Relaxed surfaces of Sn2TeS (Pmn21)

Miller indices refer to the conventional cell with roughly a = 4.2 Å, b = 12.0 Å, c = 4.8 Å. A slab's termination, or an adsorbate's site, needn't be the most stable one. Unless it was free, the lattice is the bulk crystal's, which may come from another functional.

A (010) slab (2 S, 4 Sn and 2 Te atoms), relaxed in r2SCAN with the first 4 atoms held:
8
Lattice="4.186 0 0 0 4.8422 0 0 0 23.2518" pbc="T T F"
Te 2.093 2.43 10.087
Sn 0 4.45 10.469
Sn 2.093 0.736 13.273
S 0 2.383 13.623
Sn 2.093 2.053 7.196
Te 0 0.017 7.532
S 2.093 4.791 15.742
Sn 0 3.137 16.088

A (010) slab (2 S, 4 Sn and 2 Te atoms), relaxed in r2SCAN with the first 4 atoms held:
8
Lattice="4.186 0 0 0 4.8422 0 0 0 23.4911" pbc="T T F"
Sn 2.093 0.736 10.326
S 0 2.383 10.676
S 2.093 4.805 12.815
Sn 0 3.157 13.165
Te 2.093 2.206 7.24
Sn 0 3.82 8.329
Sn 2.093 1.399 15.162
Te 0 4.627 16.251

A (001) slab (6 S, 12 Sn and 6 Te atoms), relaxed in r2SCAN with the first 12 atoms held:
24
Lattice="4.186 0 0 0 11.7762 0 0 0 30.0993" pbc="T T F"
Sn 2.093 7.308 11.982
Sn 2.093 1.664 13.275
S 0 6.957 13.63
Te 2.093 10.494 13.676
Sn 0 4.469 14.403
Sn 0 10.112 15.696
Te 0 1.283 16.097
S 2.093 4.819 16.051
Sn 2.093 7.308 16.824
Sn 2.093 1.664 18.117
S 0 6.957 18.472
Te 2.093 10.494 18.518
Sn 2.093 7.716 7.849
Te 2.093 10.495 8.713
S 0 7.097 9.378
Sn 0 4.421 9.763
Sn 0 10.139 10.747
Te 0 1.31 11.237
S 2.093 4.738 11.376
Sn 0 4.439 19.051
Sn 0 10.142 20.517
S 2.093 4.808 20.69
Te 0 1.357 20.881
Sn 2.093 2.839 22.312

A (021) slab (6 S, 12 Sn and 6 Te atoms), relaxed in r2SCAN with the first 8 atoms held:
24
Lattice="4.186 0 0 0 15.2468 0 0 0 23.9701" pbc="T T F"
Te 2.093 9.648 10.88
Te 0 13.167 11.121
Sn 0 2.381 11.528
Sn 2.093 6.112 11.595
Sn 2.093 14.745 12.438
S 2.093 3.698 12.579
Sn 0 10.636 12.682
S 0 6.888 13.09
Te 2.093 6.459 7.003
Te 0 10.006 7.178
Sn 2.093 3.629 8.002
Sn 2.093 11.455 8.569
Sn 0 14.66 8.562
Sn 0 7.474 8.749
S 2.093 0.767 9.431
S 0 4.141 9.589
Te 2.093 12.585 14.52
Te 0 0.93 14.91
Sn 2.093 9.167 15.144
Sn 2.093 2.884 15.199
Sn 0 5.6 15.33
S 2.093 6.864 16.313
S 0 9.928 16.616
Sn 0 12.503 16.572

A (031) slab (8 S, 16 Sn and 8 Te atoms), relaxed in r2SCAN with the first 11 atoms held:
32
Lattice="4.186 0 0 0 18.7003 0 0 0 26.7502" pbc="T T F"
Sn 2.093 6.385 11.165
Sn 2.093 16.458 12.065
Sn 0 2.409 12.226
Sn 0 12.789 12.746
Te 0 8.338 13.239
S 0 17.517 13.375
S 2.093 14.29 13.512
Te 2.093 4.842 13.707
Sn 2.093 10.147 14.214
Sn 2.093 1.519 15.115
Sn 0 6.17 15.275
Te 0 0.611 6.994
Te 2.093 15.836 7.522
Sn 2.093 2.333 8.072
Sn 2.093 13.277 9.03
Sn 0 17.194 9.019
Te 0 4.638 10.148
Sn 0 9.348 10.448
S 0 14.08 10.487
Te 2.093 1.018 10.716
S 2.093 10.808 11.098
Sn 0 16.681 15.818
Sn 2.093 13.991 16.228
S 0 2.549 16.396
Te 0 12.027 16.369
S 2.093 18.108 16.618
Te 2.093 8.399 16.701
Sn 2.093 5.032 17.937
Sn 0 1.5 18.776
Sn 0 8.585 18.758
S 0 6.074 19.237
S 2.093 2.985 19.471
